Relaxed surfaces of ZnPt4S5 (I-4m2)

Miller indices refer to the conventional cell with roughly a = 3.5 Å, c = 30.2 Å. A slab's termination, or an adsorbate's site, needn't be the most stable one. Unless it was free, the lattice is the bulk crystal's, which may come from another functional.

A (001) slab (4 Pt, 5 S and 1 Zn atoms), relaxed in r2SCAN with the first 4 atoms held:
10
Lattice="3.5498 0 0 0 3.5498 0 0 0 27.7379" pbc="T T F"
S 1.775 1.775 11.57
Pt 0 1.775 13.076
S 1.775 1.775 14.589
Pt 1.775 0 16.101
Zn 0 1.775 7.081
S 1.775 1.775 8.537
Pt 1.775 0 10.062
S 1.775 1.775 17.623
Pt 0 1.775 19.147
S 1.775 1.775 20.62

A (107) slab (32 Pt, 40 S and 8 Zn atoms), relaxed in r2SCAN with the first 32 atoms held:
80
Lattice="7.0997 0 0 -1.7749 19.4446 0 0 0 25.4692" pbc="T T F"
Pt 1.775 17.276 10.819
Pt 5.325 17.276 10.819
S 1.775 3.567 10.969
S 5.325 3.567 10.969
Pt 1.775 1.27 11.368
Pt 5.325 1.27 11.368
S 0 18.421 11.77
S 3.55 18.421 11.77
Pt 0 4.731 11.935
Pt 3.55 4.731 11.935
S 1.775 10.481 12.097
S 5.325 10.481 12.097
Pt 1.775 8.169 12.484
Pt 5.325 8.169 12.484
S 0 13.83 12.571
S 3.55 13.83 12.571
S 1.775 5.89 12.898
S 5.325 5.89 12.898
Zn 0 11.588 13.017
Zn 3.55 11.588 13.017
Pt 1.775 15.007 13.549
Pt 5.325 15.007 13.549
S 1.775 1.299 13.699
S 5.325 1.299 13.699
Pt 0 18.446 14.098
Pt 3.55 18.446 14.098
S 0 16.153 14.501
S 3.55 16.153 14.501
Pt 0 2.463 14.666
Pt 3.55 2.463 14.666
S 1.775 8.213 14.827
S 5.325 8.213 14.827
S 0 18.912 6.489
S 3.551 18.91 6.49
Pt 0 0.303 7.857
Pt 3.55 0.301 7.857
S 1.776 5.793 8.293
S 5.323 5.793 8.293
Zn 0 17.628 8.252
Zn 3.549 17.627 8.253
Pt 1.779 3.598 8.738
Pt 5.321 3.597 8.738
S 1.775 1.267 9.017
S 5.325 1.266 9.017
S 1.774 12.662 9.227
S 5.327 12.661 9.228
Pt 0 6.936 9.286
Pt 3.55 6.941 9.284
Pt 1.767 10.436 9.828
Pt 5.332 10.436 9.83
S -0.001 16.079 9.8
S 3.55 16.078 9.801
S 1.773 8.143 10.174
S 5.327 8.142 10.174
Zn 0.001 13.626 10.209
Zn 3.55 13.62 10.21
Pt 1.598 5.893 15.22
Pt 5.502 5.893 15.22
Zn 0 9.44 15.359
Zn 3.55 9.413 15.42
S -0.003 11.642 15.379
S 3.554 11.622 15.383
S 1.757 3.649 15.57
S 5.343 3.649 15.57
Pt 1.777 12.852 16.288
Pt 5.323 12.869 16.283
S 0.018 18.547 16.427
S 3.532 18.546 16.427
Pt 0.059 16.21 16.722
Pt 3.491 16.209 16.723
S 0.009 14.025 17.239
S 3.542 14.024 17.243
Pt 0 0.282 17.318
Pt 3.55 0.372 17.269
S 1.098 5.946 17.517
S 6.001 5.946 17.517
Pt 1.432 3.644 17.791
Pt 5.667 3.644 17.791
S 1.754 1.472 18.297
S 5.346 1.471 18.297

A (105) slab (16 Pt, 20 S and 4 Zn atoms), relaxed in r2SCAN with the first 20 atoms held:
40
Lattice="3.5498 0 0 -1.7749 17.3921 0 0 0 24.9479" pbc="T T F"
S 1.775 1.33 10.163
S 1.775 8.335 10.192
S 1.775 15.341 10.22
Pt 0 2.647 10.944
Pt 1.775 6.129 10.946
Pt 0 9.636 10.963
Pt 1.775 13.118 10.966
Zn 0 16.579 10.955
S 1.775 3.928 11.704
S 1.775 10.932 11.732
S 1.775 6.524 13.244
S 0 16.911 13.216
S 1.775 13.529 13.273
Pt 0 0.835 13.997
Pt 1.775 4.318 13.999
Pt 0 7.825 14.016
Pt 1.775 11.307 14.018
Zn 0 14.767 14.008
S 1.775 2.116 14.757
S 1.775 9.121 14.785
S 1.775 3.23 6.891
S 1.775 17.134 7.185
S 1.775 10.082 7.256
Zn 1.775 1.107 7.752
Pt 0 4.415 7.878
Pt 1.775 7.959 8.025
Pt 0 11.388 8.034
Pt 1.775 15.039 8.028
S 1.775 5.682 8.649
S 1.775 12.755 8.672
S 1.775 4.733 16.303
S 0 15.146 16.337
S 1.775 11.665 16.409
Zn 0 12.965 16.653
Pt 1.775 2.476 16.944
Pt 0 6.044 17.029
Pt 1.775 9.378 17.001
Pt 1.775 16.489 17.049
S 1.775 0.398 17.798
S 1.775 7.32 17.817
